Relaxed point defects in GeAgZnNaO4 (I-4)

Each is one defect in a periodic cell, named by the atoms that it adds and removes. Nearby atoms may have rearranged, and its site needn't be the most stable one. Unless it was free, the lattice is the bulk crystal's, which may come from another functional.

One O vacancy (Ag8Ge8Na8O31Zn8, charge +2), loosely relaxed in r2SCAN:
63
Lattice="-10.1511 0 0 0 -10.1511 0 -5.0755 -5.0755 8.2879" pbc="T T T"
Ge -5.084 -10.145 0.06
Ag -2.601 -7.603 0.07
Ag -7.556 -2.577 0.077
O -4.102 -3.802 0.841
O -0.92 -6.215 0.934
O -5.894 -6.17 1.041
O -9.268 -3.9 1.025
O -5.972 -1.166 1.044
O -4.174 -8.998 1.056
O -0.847 -1.059 1.275
Na -7.599 -10.12 2.036
Na -7.561 -5.029 2.031
Na -2.586 -5.022 1.998
Zn -5.055 -7.579 2.095
Zn -5.02 -2.566 2.052
Na -2.553 -10.091 2.239
Zn -10.123 -2.59 2.203
Zn -10.282 -7.162 2.363
O -3.661 -11.841 3.149
O -8.717 -11.737 3.1
O -11.436 -8.428 3.144
O -8.638 -6.665 3.098
O -6.418 -3.427 3.133
O -6.426 -8.507 3.162
O -3.656 -6.686 3.164
O -11.539 -3.505 3.172
Ge -7.582 -12.657 4.108
Ag -5.116 -10.258 4.056
Ag -5.07 -5.058 4.076
Ag -10.147 -10.174 4.225
Ge -12.663 -7.61 4.157
Ge -7.574 -7.609 4.172
Ag -10.226 -5.098 4.243
Ge -12.687 -2.588 4.181
O -3.38 -8.892 5.005
O -8.565 -3.665 5.042
O -11.758 -11.596 5.177
O -6.708 -11.563 5.196
O -8.517 -8.741 5.156
O -11.803 -6.494 5.247
O -6.706 -6.459 5.23
O -3.447 -3.711 5.222
Na -5.014 -7.789 5.953
Zn -7.742 -5.025 6.082
Na -10.107 -12.715 6.231
Zn -12.657 -10.171 6.175
Zn -7.611 -10.153 6.193
Na -5.095 -12.729 6.272
Na -10.152 -7.632 6.292
Zn -12.73 -5.101 6.257
O -6.321 -14.382 7.295
O -8.976 -11.05 7.254
O -14.07 -11.039 7.281
O -11.324 -9.276 7.269
O -6.221 -9.195 7.259
O -14.148 -6.106 7.287
O -9.002 -5.931 7.294
O -11.388 -14.337 7.386
Ag -12.535 -12.51 8.026
Ag -7.526 -7.518 8.045
Ge -5.518 -5.618 7.967
Ge -10.11 -10.12 8.254
Ge -5.065 -10.104 8.267

One O vacancy (Ag8Ge8Na8O31Zn8, charge +1, atomic moments summing to 0.8 μB), loosely relaxed in r2SCAN:
63
Lattice="-10.1511 0 0 0 -10.1511 0 -5.0755 -5.0755 8.2879" pbc="T T T"
Ge -5.098 -10.152 0.028
Ge -10.153 -5.028 0.021
O -4.078 -3.787 0.831
O -4.171 -9.011 1.019
O -0.967 -6.205 0.953
O -6.006 -1.16 1.013
O -5.868 -6.136 1.062
O -9.309 -3.876 1.068
O -10.56 -10.795 1.569
Na -7.812 -10.204 1.854
Na -7.577 -5.02 2.046
Zn -5.032 -2.527 2.023
Zn -5.066 -7.617 2.065
Na -2.611 -5.026 2.054
Na -2.508 -10.068 2.175
Zn -10.112 -2.488 2.205
Zn -10.355 -7.223 2.341
O -6.499 -8.585 3.022
O -8.685 -6.728 3.018
O -3.653 -11.797 3.106
O -6.37 -3.443 3.12
O -8.656 -11.787 3.215
O -11.498 -8.422 3.223
O -3.708 -6.71 3.168
O -11.529 -3.449 3.158
Ag -5.162 -10.237 4.024
Ag -10.121 -10.16 4.058
Ge -7.593 -7.663 4.076
Ge -12.693 -12.693 4.161
Ge -2.579 -7.593 4.208
Ag -10.218 -5.091 4.238
Ag -5.065 -5.055 4.169
Ge -7.508 -2.571 4.165
O -3.447 -8.851 5.095
O -8.493 -8.77 5.129
O -6.711 -6.491 5.081
O -8.492 -3.758 5.066
O -11.781 -11.555 5.174
O -11.846 -6.44 5.241
O -3.448 -3.676 5.193
O -6.635 -11.64 5.271
Na -5.074 -7.722 6.043
Na -10.094 -12.713 6.143
Zn -7.651 -5.113 6.141
Zn -12.681 -10.164 6.2
Zn -7.588 -10.183 6.159
Na -10.155 -7.64 6.207
Zn -12.795 -5.072 6.299
Na -5.046 -12.779 6.401
O -8.982 -11.052 7.234
O -6.215 -9.253 7.242
O -11.309 -9.263 7.266
O -9.048 -5.962 7.253
O -6.296 -14.425 7.355
O -11.378 -14.31 7.353
O -14.035 -11.039 7.372
O -14.14 -6.042 7.361
Ag -12.491 -12.514 8.071
Ag -7.488 -7.525 8.134
Ge -5.602 -5.75 8.09
Ag -7.654 -12.723 8.197
Ge -10.091 -10.108 8.249
Ag -12.687 -7.654 8.21

One O vacancy (Ag16Ge16Na16O63Zn16), relaxed in r2SCAN:
127
Lattice="0 -10.1511 -8.2879 -10.1511 0 -8.2879 10.1511 0 -8.2879" pbc="T T T"
O -1.363 -8.506 -21.75
Ge 2.527 -7.627 -20.736
O -3.435 -8.753 -19.722
O 1.635 -8.78 -19.722
O -1.629 -6.453 -19.72
Zn -2.557 -10.144 -18.647
Na -5.117 -7.633 -18.581
Na -0.004 -7.62 -18.648
Zn -2.537 -5.077 -18.641
O -1.165 -9.255 -17.589
O 3.93 -9.254 -17.606
O -3.921 -5.981 -17.59
O 1.148 -5.967 -17.596
O -1.163 -4.156 -17.579
O -6.328 -9.215 -17.467
Ge 5.087 -10.148 -16.591
Ag -2.551 -7.618 -16.577
Ag 2.537 -7.615 -16.595
Ge -0.004 -5.066 -16.583
Ge -5.112 -10.142 -16.548
Ge -10.009 -9.932 -16.497
Ag -2.466 -2.473 -16.53
Ag -8.162 -8.05 -16.333
O 0.893 -8.999 -15.579
O 5.977 -8.987 -15.584
O -6.028 -6.28 -15.636
O -0.896 -6.226 -15.575
O 4.179 -6.228 -15.583
O -4.184 -3.931 -15.587
O 0.893 -3.905 -15.578
O -4.182 -9.011 -15.544
O -0.789 -0.994 -15.531
Zn -0.001 -2.49 -14.552
Na 2.543 -10.15 -14.527
Na 7.617 -10.132 -14.528
Zn -5.106 -7.598 -14.544
Zn 0.001 -7.612 -14.514
Zn 5.086 -7.606 -14.52
Na -2.542 -5.074 -14.522
Na 2.535 -5.074 -14.529
Zn 5.081 -2.566 -14.482
Na 2.608 -0.117 -14.377
O -6.472 -8.527 -13.459
O -1.387 -8.509 -13.456
O 3.7 -8.508 -13.469
O -8.783 -6.759 -13.487
O -3.715 -6.722 -13.462
O 6.475 -6.714 -13.459
O -6.467 -3.438 -13.454
O -1.387 -3.405 -13.485
O -3.696 -1.63 -13.47
O 1.386 -6.712 -13.45
O 3.685 -3.46 -13.426
O 1.37 -1.681 -13.389
Ge -2.55 -7.612 -12.455
Ge 2.55 -7.615 -12.452
Ag -5.077 -5.07 -12.454
Ag -0.005 -5.047 -12.474
Ge -2.54 -2.525 -12.457
Ag -0.009 -0.008 -12.461
Ag 5.079 -10.139 -12.448
Ge 7.624 -7.606 -12.442
Ag -10.133 -5.076 -12.444
Ag 5.084 -5.094 -12.416
Ge 2.536 -2.582 -12.392
Ge 7.622 -2.539 -12.423
Ag 5.098 -0.001 -12.411
O 1.654 -8.779 -11.452
O -6.738 -6.455 -11.452
O -1.651 -6.435 -11.471
O -3.418 -8.768 -11.42
O 3.441 -6.474 -11.425
O -8.518 -3.675 -11.421
O -3.428 -3.685 -11.444
O 1.641 -3.736 -11.382
O 6.722 -3.696 -11.42
O -6.711 -1.375 -11.434
O -1.657 -1.374 -11.428
O 3.439 -1.398 -11.419
Na -0.002 -7.592 -10.461
Na -5.08 -7.607 -10.385
Zn -7.619 -5.068 -10.368
Zn -2.537 -5.072 -10.375
Na -5.071 -2.532 -10.377
Na -0.014 -2.545 -10.372
Zn 2.538 -0.008 -10.361
Zn -2.482 -10.133 -10.332
Zn 2.532 -5.136 -10.314
Na -10.139 -2.484 -10.312
Na 5.095 -2.546 -10.336
O -1.097 -9.208 -9.306
O -3.922 -5.972 -9.316
O -6.229 -4.172 -9.312
O -1.136 -4.205 -9.309
O 3.917 -4.185 -9.308
O -3.972 -0.863 -9.314
O 1.145 -0.902 -9.31
O 6.261 -0.891 -9.296
O -8.985 -0.844 -9.256
O 1.181 -6.06 -9.224
Ag -2.523 -7.626 -8.349
Ge -5.075 -5.073 -8.303
Ge 0.008 -5.102 -8.284
Ge 5.056 -5.1 -8.291
Ag -7.624 -2.512 -8.317
Ag -2.549 -2.53 -8.316
Ag 2.536 -2.545 -8.305
Ge -0.007 -0.004 -8.296
O -0.911 -6.228 -7.259
O -4.174 -3.921 -7.293
O 0.895 -3.929 -7.287
O -5.967 -1.181 -7.254
O -0.905 -1.164 -7.292
O 4.183 -1.154 -7.302
Zn 0.003 -7.656 -6.286
Na 2.545 -5.093 -6.258
Na -2.54 -5.063 -6.214
Zn 0.001 -2.542 -6.224
Zn 5.072 -2.546 -6.239
Na -2.538 -0.014 -6.212
O -1.379 -3.434 -5.153
O 1.388 -1.636 -5.17
O -3.693 -1.65 -5.145
Ge 2.536 -2.532 -4.153
Ag -0.001 -0.003 -4.148
O -1.632 -1.381 -3.132
Zn 2.541 0.001 -2.073

One O vacancy (Ag8Ge8Na8O31Zn8, charge +2), relaxed in HSE06:
63
Lattice="-10.1511 0 0 0 -10.1511 0 -5.0755 -5.0755 8.2879" pbc="T T T"
Ge -5.083 -10.143 0.059
Ag -2.612 -7.595 0.062
Ag -7.543 -2.601 0.086
O -0.909 -6.219 0.93
O -4.141 -3.843 0.886
O -4.181 -8.996 1.048
O -5.91 -6.188 1.032
O -9.27 -3.907 1.021
O -5.966 -1.163 1.035
O -0.832 -1.046 1.211
Na -7.567 -5.036 2.043
Na -2.584 -5.023 2.007
Na -7.563 -10.149 2.074
Zn -5.057 -7.583 2.102
Zn -5.035 -2.563 2.065
Na -2.564 -10.104 2.218
Zn -10.127 -2.595 2.186
Zn -10.279 -7.2 2.334
O -8.725 -11.752 3.105
O -11.451 -8.438 3.13
O -8.663 -6.685 3.112
O -6.434 -3.426 3.147
O -3.664 -11.84 3.152
O -6.437 -8.498 3.172
O -3.653 -6.691 3.165
O -11.541 -3.487 3.173
Ge -7.593 -12.663 4.116
Ag -5.112 -10.251 4.067
Ge -12.661 -7.612 4.146
Ag -5.074 -5.06 4.098
Ag -10.147 -10.175 4.2
Ge -7.586 -7.614 4.179
Ge -12.686 -2.577 4.174
Ag -10.216 -5.07 4.252
O -3.378 -8.874 5.008
O -8.521 -8.748 5.149
O -8.555 -3.663 5.066
O -11.769 -11.589 5.169
O -6.721 -11.556 5.179
O -11.789 -6.498 5.214
O -6.719 -6.468 5.225
O -3.439 -3.703 5.205
Na -5.023 -7.781 5.955
Zn -7.734 -5.04 6.097
Na -10.124 -12.705 6.238
Na -5.085 -12.685 6.232
Zn -12.665 -10.167 6.175
Zn -7.619 -10.153 6.201
Zn -12.684 -5.083 6.216
Na -10.149 -7.635 6.291
O -6.274 -14.363 7.267
O -14.059 -11.04 7.304
O -8.99 -11.047 7.267
O -11.322 -9.285 7.274
O -6.21 -9.212 7.259
O -14.114 -6.079 7.265
O -9.007 -5.919 7.3
O -11.389 -14.332 7.402
Ge -5.416 -5.517 7.977
Ag -12.552 -12.525 8.079
Ag -7.582 -7.569 8.069
Ge -10.126 -10.131 8.265
Ge -5.063 -10.106 8.269

One O vacancy (Ag8Ge8Na8O31Zn8, charge +1, atomic moments summing to 0.8 μB), relaxed in HSE06:
63
Lattice="-10.1511 0 0 0 -10.1511 0 -5.0755 -5.0755 8.2879" pbc="T T T"
Ge -5.102 -10.151 0.03
Ge -10.149 -5.03 0.02
O -4.095 -3.807 0.844
O -4.177 -9.015 1.016
O -0.95 -6.21 0.951
O -6.001 -1.158 1.009
O -5.877 -6.143 1.053
O -9.313 -3.876 1.057
O -10.516 -10.776 1.528
Na -7.806 -10.228 1.882
Na -2.597 -5.021 2.049
Zn -5.036 -2.531 2.025
Na -2.495 -10.081 2.149
Zn -5.067 -7.616 2.068
Na -7.585 -5.024 2.058
Zn -10.104 -2.479 2.2
Zn -10.349 -7.27 2.312
O -6.512 -8.573 3.026
O -8.709 -6.742 3.034
O -3.646 -11.798 3.102
O -6.384 -3.434 3.133
O -8.667 -11.792 3.233
O -11.51 -8.436 3.214
O -3.696 -6.713 3.163
O -11.527 -3.429 3.158
Ag -5.153 -10.233 4.02
Ag -10.138 -10.172 4.133
Ge -7.604 -7.663 4.078
Ag -5.067 -5.06 4.143
Ge -12.695 -12.691 4.155
Ge -2.571 -7.594 4.198
Ag -10.209 -5.058 4.243
Ge -7.516 -2.566 4.175
O -8.492 -8.771 5.127
O -3.443 -8.835 5.093
O -6.726 -6.489 5.065
O -8.487 -3.742 5.088
O -11.798 -11.562 5.179
O -11.836 -6.444 5.214
O -3.445 -3.678 5.17
O -6.639 -11.627 5.255
Na -5.084 -7.72 6.027
Zn -7.654 -5.117 6.149
Na -10.108 -12.708 6.163
Zn -12.69 -10.159 6.201
Zn -7.593 -10.182 6.173
Na -10.153 -7.639 6.215
Zn -12.771 -5.065 6.271
Na -5.042 -12.759 6.369
O -8.991 -11.049 7.247
O -6.202 -9.261 7.244
O -6.274 -14.42 7.337
O -11.309 -9.269 7.27
O -14.127 -6.039 7.33
O -9.058 -5.951 7.258
O -11.385 -14.309 7.37
O -14.03 -11.043 7.388
Ag -12.51 -12.529 8.121
Ag -7.495 -7.531 8.13
Ge -5.563 -5.724 8.062
Ag -7.656 -12.725 8.221
Ag -12.684 -7.66 8.237
Ge -10.102 -10.112 8.254

One O vacancy (Ag8Ge8Na8O31Zn8), loosely relaxed in HSE06:
63
Lattice="-10.1511 0 0 0 -10.1511 0 -5.0755 -5.0755 8.2879" pbc="T T T"
Ge -5.095 -10.141 0.034
Ge -5.085 -5.093 -0.001
Ag -2.472 -2.483 0.046
Ge -10.021 -9.941 0.063
Ag -8.133 -8.036 0.208
O -4.183 -8.998 1.026
O -6.001 -6.263 0.951
O -0.894 -6.22 1.003
O -9.251 -3.915 0.975
O -4.179 -3.933 0.993
O -5.958 -1.179 1.021
O -0.794 -1.005 1.016
Zn -10.152 -7.642 2.003
Zn -5.088 -7.59 2.047
Na -7.607 -5.088 2.019
Zn -10.141 -2.498 2
Na -2.53 -10.144 2.056
Na -2.54 -5.082 2.066
Zn -5.074 -2.569 2.084
Na -7.511 -10.26 2.205
O -3.69 -11.793 3.131
O -11.511 -8.504 3.111
O -6.471 -8.501 3.127
O -8.776 -6.76 3.086
O -3.682 -6.735 3.142
O -11.524 -3.407 3.078
O -8.781 -11.819 3.152
O -6.475 -3.453 3.161
Ag -10.142 -10.156 4.111
Ge -12.664 -7.616 4.136
Ge -7.622 -7.612 4.135
Ag -10.124 -5.048 4.097
Ge -12.664 -2.533 4.111
Ag -5.032 -10.112 4.17
Ag -5.066 -5.089 4.159
Ge -7.632 -2.558 4.161
O -11.785 -11.535 5.127
O -6.73 -11.505 5.099
O -8.512 -8.761 5.141
O -11.759 -6.455 5.122
O -6.746 -6.451 5.137
O -3.391 -3.702 5.107
O -3.39 -8.759 5.167
O -8.522 -3.685 5.192
Na -5.063 -12.665 6.101
Zn -12.68 -10.188 6.246
Zn -7.615 -10.145 6.218
Na -10.132 -7.607 6.241
Zn -12.659 -5.079 6.2
Na -10.206 -12.692 6.295
Na -5.065 -7.549 6.252
Zn -7.585 -5.063 6.266
O -6.174 -14.286 7.26
O -14.043 -11.108 7.333
O -8.986 -11.045 7.288
O -11.297 -9.255 7.281
O -6.202 -9.259 7.266
O -14.049 -5.902 7.31
O -9.012 -5.937 7.303
O -11.382 -14.307 7.395
Ag -7.603 -12.713 8.234
Ag -12.694 -7.584 8.21
Ge -15.212 -10.162 8.277
